Relaxed structures from a DFT study of one Li atom on free-standing monolayer h-BN with a six-atom hole (one ring)

They can include metastable forms and reference structures, such as a clean host or a free molecule. Learned potentials proposed many of the starting structures, and made any amorphous part.

A slab (B33LiN33, net moment 1 μB), relaxed in r2SCAN+rVV10:
67
Lattice="14.9964 0 0 -7.4982 12.9873 0 0 0 14" pbc="T T F"
B 8.754 7.907 6.949
N 8.769 9.384 6.945
N 3.743 0.714 7.039
N 6.234 0.736 7.021
N 8.722 0.742 7.005
N 11.212 0.748 7.002
B 5.017 1.463 7.031
B 7.485 1.459 7.008
B 9.967 1.465 6.997
B 12.396 1.518 7.006
B 2.781 1.642 7.048
N -0.022 2.842 7.037
N 4.981 2.907 7.03
N 7.476 2.905 6.996
N 9.972 2.909 6.986
N 12.467 2.919 7.003
B -1.213 3.583 7.019
B 1.125 3.609 7.046
B 6.238 3.628 7.006
B 8.73 3.624 6.981
B 11.225 3.634 6.988
B 3.749 3.661 7.04
N -1.266 5.062 7.015
N 1.223 5.072 7.042
N 3.728 5.081 7.032
N 6.227 5.069 6.993
N 8.728 5.068 6.966
N 11.228 5.073 6.979
B -2.504 5.784 6.994
B -0.027 5.791 7.029
B 2.457 5.796 7.036
B 4.976 5.792 7.007
B 7.482 5.776 6.97
B 9.988 5.781 6.965
N -2.514 7.234 6.991
N -0.019 7.239 7.025
N 2.479 7.241 7.029
N 4.971 7.233 6.997
N 7.479 7.226 6.957
N 9.991 7.225 6.955
B 6.212 7.916 6.974
B -3.752 7.964 6.973
B -1.264 7.958 7.01
B 1.225 7.963 7.028
B 3.718 7.976 7.012
N -3.762 9.402 6.98
N -1.263 9.399 7.012
N 1.232 9.404 7.024
N 3.732 9.414 7.009
N 6.199 9.396 6.972
B 7.487 9.737 6.957
B -2.512 10.118 7.002
B -0.017 10.12 7.02
B 2.479 10.133 7.017
B -4.98 10.204 6.974
B 4.949 10.218 6.995
N -5.076 11.587 6.996
N -2.525 11.559 7.015
N -0.018 11.564 7.019
N 2.493 11.571 7.013
N 5.045 11.605 7
B -3.835 12.212 7.016
B -1.275 12.27 7.019
B 1.242 12.281 7.013
B 3.789 12.27 7.005
Li 6.59 12.939 7.014
N 2.466 2.938 7.055

A slab (B33LiN33, net moment 1 μB), relaxed in r2SCAN+rVV10:
67
Lattice="14.9964 0 0 -7.4982 12.9873 0 0 0 14" pbc="T T F"
N 3.754 0.732 7.016
N 6.244 0.726 7.02
N 8.732 0.72 7.01
N 11.224 0.698 6.991
B 4.999 1.448 7.025
B 7.482 1.443 7.018
B 9.949 1.447 6.996
B 2.571 1.502 7.013
B 12.185 1.626 6.972
N -0.008 2.826 6.98
N 2.499 2.903 7.02
N 4.994 2.893 7.036
N 7.49 2.889 7.021
N 9.986 2.891 6.986
N 12.5 2.922 6.955
B -1.155 3.593 6.966
B 1.183 3.567 7
B 3.741 3.618 7.032
B 6.236 3.608 7.033
B 8.729 3.612 7.003
B 11.218 3.645 6.967
N 1.236 5.046 7.003
N -1.252 5.056 6.966
N 3.739 5.057 7.038
N 6.238 5.052 7.037
N 8.74 5.053 7.002
N 11.239 5.065 6.965
B -2.487 5.78 6.964
B -0.003 5.775 6.985
B 2.474 5.768 7.023
B 4.978 5.765 7.042
B 7.485 5.76 7.022
B 9.99 5.776 6.982
N -2.509 7.225 6.968
N -0.012 7.223 6.988
N 2.484 7.218 7.026
N 4.976 7.209 7.045
N 7.487 7.21 7.022
N 9.995 7.217 6.982
B -1.255 7.947 6.979
B 1.234 7.942 7.009
B 3.722 7.948 7.037
B 6.213 7.891 7.037
B 8.754 7.9 6.999
B -3.748 7.96 6.974
N -3.762 9.398 6.979
N -1.262 9.388 6.986
N 1.233 9.383 7.011
N 3.732 9.386 7.033
N 6.197 9.368 7.037
N 8.767 9.38 6.993
B 7.479 9.722 7.015
B -2.509 10.117 6.986
B -0.013 10.104 7.001
B 2.481 10.102 7.021
B -4.979 10.202 6.987
B 4.95 10.188 7.029
N -0.012 11.548 7.008
N 2.495 11.543 7.014
N -5.075 11.589 6.993
N -2.524 11.555 6.998
N 5.046 11.571 7.013
B 3.804 12.196 7.008
B -3.819 12.254 7.002
B -1.272 12.265 7.009
B 1.245 12.254 7.011
Li -6.617 12.92 6.988

A slab (B33LiN33, net moment 1 μB), relaxed in r2SCAN+rVV10:
67
Lattice="14.9964 0 0 -7.4982 12.9873 0 0 0 14" pbc="T T F"
N 3.763 0.726 7.006
N 6.248 0.722 6.982
N 8.729 0.718 6.962
N 11.21 0.696 6.956
Li 0.381 0.807 7.012
B 5.003 1.444 7
B 7.48 1.442 6.975
B 9.939 1.448 6.96
B 2.585 1.488 7.016
B 12.156 1.63 6.966
N -0.001 2.811 7.007
N 2.51 2.899 7.024
N 5.001 2.892 7.012
N 7.493 2.889 6.987
N 9.986 2.892 6.968
N 12.506 2.916 6.976
B -1.154 3.588 6.996
B 1.203 3.566 7.019
B 3.752 3.618 7.025
B 6.241 3.61 7.008
B 8.729 3.615 6.985
B 11.217 3.645 6.977
N -1.242 5.044 7.001
N 1.245 5.038 7.023
N 3.749 5.058 7.034
N 6.246 5.055 7.025
N 8.745 5.055 7.003
N 11.246 5.061 6.99
B -2.48 5.774 6.997
B 0.007 5.769 7.011
B 2.487 5.766 7.03
B 4.989 5.771 7.036
B 7.491 5.767 7.022
B 9.995 5.777 7.002
N -2.497 7.215 7
N 0 7.214 7.008
N 2.495 7.216 7.028
N 4.988 7.216 7.043
N 7.495 7.215 7.036
N 10.004 7.214 7.013
B -1.245 7.94 7
B 1.245 7.937 7.012
B 6.226 7.906 7.043
B 8.764 7.906 7.027
B -3.738 7.956 7.006
B 3.735 7.952 7.032
N -3.747 9.388 7.005
N -1.25 9.379 6.992
N 1.243 9.377 6.998
N 3.744 9.39 7.02
N 6.215 9.384 7.044
N 8.779 9.378 7.029
B 7.499 9.753 7.037
B -2.5 10.111 6.995
B -0.005 10.098 6.988
B 2.49 10.098 6.999
B -4.966 10.204 7.015
B 4.964 10.197 7.021
N -2.512 11.547 6.991
N -0.007 11.542 6.976
N 2.495 11.539 6.978
N -5.056 11.58 7.012
N 5.045 11.585 7.001
B -3.819 12.242 7.002
B 1.245 12.249 6.97
B 3.798 12.193 6.978
B -1.268 12.259 6.981

A slab (B33LiN33, net moment 1 μB), relaxed in r2SCAN+rVV10:
67
Lattice="14.9964 0 0 -7.4982 12.9873 0 0 0 14" pbc="T T F"
N 3.778 0.696 7
N 6.259 0.718 7.004
N 8.741 0.723 7.008
N 11.226 0.727 7.007
Li -0.389 0.808 7.001
B 5.049 1.448 7.003
B 7.508 1.442 7.006
B 9.986 1.445 7.007
B 12.404 1.489 7.004
B 2.833 1.631 6.999
N -0.007 2.812 6.999
N 2.483 2.917 6.999
N 5.002 2.893 7.004
N 7.495 2.89 7.006
N 9.987 2.893 7.003
N 12.479 2.899 6.999
B -1.211 3.567 6.997
B 1.146 3.588 6.998
B 3.771 3.645 7.002
B 6.259 3.615 7.005
B 8.747 3.611 7.003
B 11.236 3.619 6.999
N -1.253 5.038 6.994
N 1.234 5.044 6.998
N 3.743 5.062 7.003
N 6.244 5.056 7.004
N 8.743 5.056 7
N 11.24 5.059 6.995
B -2.494 5.767 6.993
B -0.015 5.769 6.996
B 2.472 5.775 7.002
B 4.993 5.778 7.005
B 7.498 5.767 7.002
B 10 5.772 6.995
N -2.503 7.216 6.991
N -0.008 7.214 6.996
N 2.489 7.216 7.004
N 4.984 7.214 7.006
N 7.493 7.216 7
N 10 7.216 6.992
B -1.252 7.937 6.994
B 1.237 7.941 7.001
B 6.225 7.907 7.004
B 8.762 7.907 6.995
B -3.743 7.952 6.99
B 3.73 7.957 7.007
N -3.752 9.39 6.99
N -1.251 9.377 6.995
N 1.242 9.379 7.004
N 3.739 9.388 7.009
N 6.21 9.379 7.004
N 8.774 9.384 6.994
B 7.489 9.753 6.999
B -2.498 10.099 6.994
B -0.003 10.099 7.001
B 2.492 10.111 7.008
B -4.972 10.198 6.992
B 4.958 10.205 7.008
N -2.503 11.54 6.997
N -0.001 11.543 7.004
N 2.504 11.548 7.01
N -5.053 11.585 6.994
N 5.048 11.581 7.009
B -3.806 12.194 6.997
B 3.811 12.242 7.009
B -1.253 12.25 7.002
B 1.26 12.26 7.008
